Relaxed crystal structures

PdSe6Br2 (P-1), relaxed in optB86b-vdW:
{"group": "P-1", "cell": {"a": 4.323, "b": 7.591, "c": 7.999, "alpha": 66.75, "beta": 89.35, "gamma": 78.93}, "sites": [["Pd", "1a", 0, 0, 0], ["Se", "2i", 0.0747, 0.5196, 0.7659], ["Se", "2i", 0.1572, 0.7233, 0.2913], ["Se", "2i", 0.1849, 0.2035, 0.492], ["Br", "2i", 0.4053, 0.8199, 0.8723]]}

PdSe2 (C2/c), relaxed in optB86b-vdW:
{"group": "I2/a", "cell": {"a": 6.672, "b": 3.984, "c": 9.148, "beta": 92.54}, "sites": [["Pd", "4d", 0.25, 0.25, 0.25], ["Se", "8f", 0.4413, 0.6881, 0.3915]]}

KPd2Se3 (R-3m), relaxed in optB86b-vdW:
{"group": "R-3m", "cell": {"a": 7.348, "c": 19.144}, "sites": [["Pd", "3a", 0, 0, 0], ["Pd", "9e", 0.5, 0, 0], ["Se", "18h", 0.1707, 0.8293, 0.0679], ["K", "6c", 0, 0, 0.2008]]}

RbPd2Se3 (R-3m), relaxed in optB86b-vdW:
{"group": "R-3m", "cell": {"a": 7.357, "c": 20.125}, "sites": [["Pd", "3a", 0, 0, 0], ["Pd", "9e", 0.5, 0, 0], ["Se", "18h", 0.1707, 0.8293, 0.0645], ["Rb", "6c", 0, 0, 0.2004]]}

Rb2PdBr6 (Fm-3m), relaxed in optB86b-vdW:
{"group": "Fm-3m", "cell": {"a": 10.333}, "sites": [["Pd", "4a", 0, 0, 0], ["Rb", "8c", 0.25, 0.25, 0.25], ["Br", "24e", 0.2418, 0, 0]]}

RbPd2Se3 (P-3m1), relaxed in optB86b-vdW:
{"group": "P-3m1", "cell": {"a": 7.373, "c": 6.781}, "sites": [["Pd", "1a", 0, 0, 0], ["Pd", "3e", 0.5, 0, 0], ["Se", "6i", 0.8304, 0.1696, 0.19], ["Rb", "2d", "1/3", "2/3", 0.3936]]}

KPd2Se3 (P-3m1), relaxed in optB86b-vdW:
{"group": "P-3m1", "cell": {"a": 7.364, "c": 6.423}, "sites": [["Pd", "1a", 0, 0, 0], ["Pd", "3e", 0.5, 0, 0], ["Se", "6i", 0.8306, 0.1694, 0.2012], ["K", "2d", "1/3", "2/3", 0.3905]]}

MoSeBr (F-43m), relaxed in optB86b-vdW:
{"group": "F-43m", "cell": {"a": 10.16}, "sites": [["Mo", "16e", 0.099, 0.099, 0.099], ["Se", "16e", 0.8624, 0.8624, 0.8624], ["Br", "16e", 0.3703, 0.3703, 0.3703]]}

RhSeBr (P63mc), relaxed in optB86b-vdW:
{"group": "P6_3mc", "cell": {"a": 3.589, "c": 12.046}, "sites": [["Rh", "2b", "1/3", "2/3", 0], ["Se", "2a", 0, 0, 0.1062], ["Br", "2b", "1/3", "2/3", 0.3657]]}
